Relaxed surfaces of TlNbO4 (P2/c)

Miller indices refer to the conventional cell with roughly a = 4.9 Å, b = 5.9 Å, c = 5.2 Å, beta = 91.3°. A slab's termination, or an adsorbate's site, needn't be the most stable one. Unless it was free, the lattice is the bulk crystal's, which may come from another functional.

A (010) slab (4 Nb, 16 O and 4 Tl atoms), relaxed in r2SCAN:
24
Lattice="4.9987 0 0 -0.162 5.2189 0 0 0 25.1576" pbc="T T F"
O 3.735 2.954 7.404
O 1.021 4.874 7.404
Tl 2.459 1.305 7.915
Nb -0.122 3.914 8.533
O 3.915 0.221 9.095
O 1.003 2.388 9.095
O 3.869 2.875 10.198
O 0.887 4.953 10.198
Nb -0.041 1.305 10.71
Tl 2.378 3.914 11.408
O 3.717 0.552 11.886
O 1.201 2.058 11.886
O 3.636 3.161 13.272
O 1.12 4.667 13.272
Tl 2.459 1.305 13.75
Nb -0.122 3.914 14.447
O 3.95 0.266 14.96
O 0.968 2.344 14.96
O 3.834 2.83 16.063
O 0.922 4.998 16.063
Nb -0.041 1.305 16.624
Tl 2.378 3.914 17.243
O 3.816 0.345 17.754
O 1.102 2.265 17.754

A (11-1) slab (8 Nb, 32 O and 8 Tl atoms), relaxed in r2SCAN:
48
Lattice="7.1156 0 0 -3.3978 6.9464 0 0 0 26.3494" pbc="T T F"
O -0.527 5.004 7.454
O 2.176 5.036 7.46
O 4.705 2.857 7.683
O 2.896 0.611 8.227
Tl 2.648 2.964 8.225
O 0.521 2.443 8.262
Nb 0.966 6.087 8.361
Nb -1.012 3.612 8.583
Tl 0.847 0.145 8.73
O 5.805 0.253 9.099
O -2.374 5.016 9.491
O 0.518 4.974 9.761
O -1.374 3.033 10.521
O 2.886 3.096 10.475
O 1.092 0.926 10.882
Nb 4.355 4.41 11.34
Tl 6.038 1.062 11.392
O 3.878 0.488 11.513
O 2.976 5.68 11.633
Nb 2.499 1.732 11.838
Tl 0.844 5.111 11.916
O -1.367 5.226 12.318
O 1.021 3.087 12.665
O 3.906 3.068 12.739
O 6.288 1.149 13.61
O 2.057 1.13 13.685
O 1.047 5.937 14.032
Tl -1.164 6.052 14.433
Nb 0.579 2.485 14.512
O 3.82 5.484 14.716
O -0.8 3.729 14.836
Tl 4.156 3.155 14.958
Nb 2.441 6.754 15.009
O 1.985 3.292 15.468
O 4.452 1.184 15.828
O 0.192 1.121 15.874
O -0.838 6.189 16.588
O 2.055 6.147 16.858
O 4.389 3.964 17.25
Tl 2.231 4.073 17.619
Nb 4.09 0.605 17.767
Nb -1.286 5.077 17.988
Tl 0.43 1.254 18.124
O 2.557 1.774 18.087
O 0.182 3.606 18.122
O 5.488 1.36 18.666
O -2.496 6.127 18.889
O 0.207 6.159 18.896
